Tetragonal Ag2ZnHfTe4 from first principles

This crystal was modelled from Ag2ZnSnTe4 (I-4; itself a constructed crystal) by replacing Sn by Hf.

How was it computed?
r2SCAN: meta-GGA DFT (our DFT code), gave the structure
HSE06: hybrid DFT (our DFT code), relaxed for itself
PBEsol: plane-wave DFT (our DFT code), relaxed for itself

Computing times, on virtual CPUs of a shared AMD EPYC server
Method | k-points | One run
r2SCAN (our DFT code) | 8×8×8 | 2.3 min on 2 CPUs
PBEsol (our DFT code) | 8×8×8 | 2.6 min on 1 CPU
r2SCAN+SOC (our DFT code) | 8×8×8 | 2.7 min on 6 CPUs
HSE06 (our DFT code) | 8×8×8 | 88 s on 16 CPUs
B3LYP (VASP) | 3×3×3 | not given
One run is the wall time to compute the 8-atom cell from scratch, at fixed geometry with those k-points, plus any analysis of its bands, orbitals and charges, which differs between methods. Semilocal runs correct the energies, forces and stresses of B3LYP (VASP) for a coarse k-mesh, and a single run's time leaves them out.

Spin-orbit coupling is left out of the properties listed below, though the crystal holds Te.

Where are the atoms?
The crystal is tetragonal (I-4). Its primitive cell in JSON:
{"lattice_angstrom": [[-3.2006, -3.2006, 6.2612], [3.2006, 3.2006, 6.2612], [-3.2006, 3.2006, -6.2612]], "species": ["Zn", "Ag", "Ag", "Hf", "Te", "Te", "Te", "Te"], "fractional": [[0.5, 0.5, 0.0], [0.0, 0.0, 0.0], [0.25, 0.75, 0.5], [0.75, 0.25, 0.5], [0.1339, 0.6129, 0.9912], [0.3871, 0.3783, 0.521], [0.6217, 0.1427, 0.0088], [0.8573, 0.8661, 0.479]]}

What is known of its stability?
At 0 K, r2SCAN finds no imaginary vibration at the zone centre.

What does the calculation predict?
Property | Method and value
Band gap (eV) | r2SCAN gives 1.18, HSE06 gives 1.66, PBEsol gives 0.84
Formation energy (eV/atom) | r2SCAN gives −0.437, HSE06 gives −0.490, PBEsol gives −0.264
Volume per atom (Å³) | r2SCAN gives 32.07, HSE06 gives 32.49, PBEsol gives 30.88
Bulk modulus (GPa) | PBEsol gives 49
Harmonic-mean electron mass (m_e) | r2SCAN gives 0.477, HSE06 gives 0.462, PBEsol gives 0.455

In r2SCAN the gap is indirect; the valence edge is mainly Te p; the conduction edge is mainly Hf d.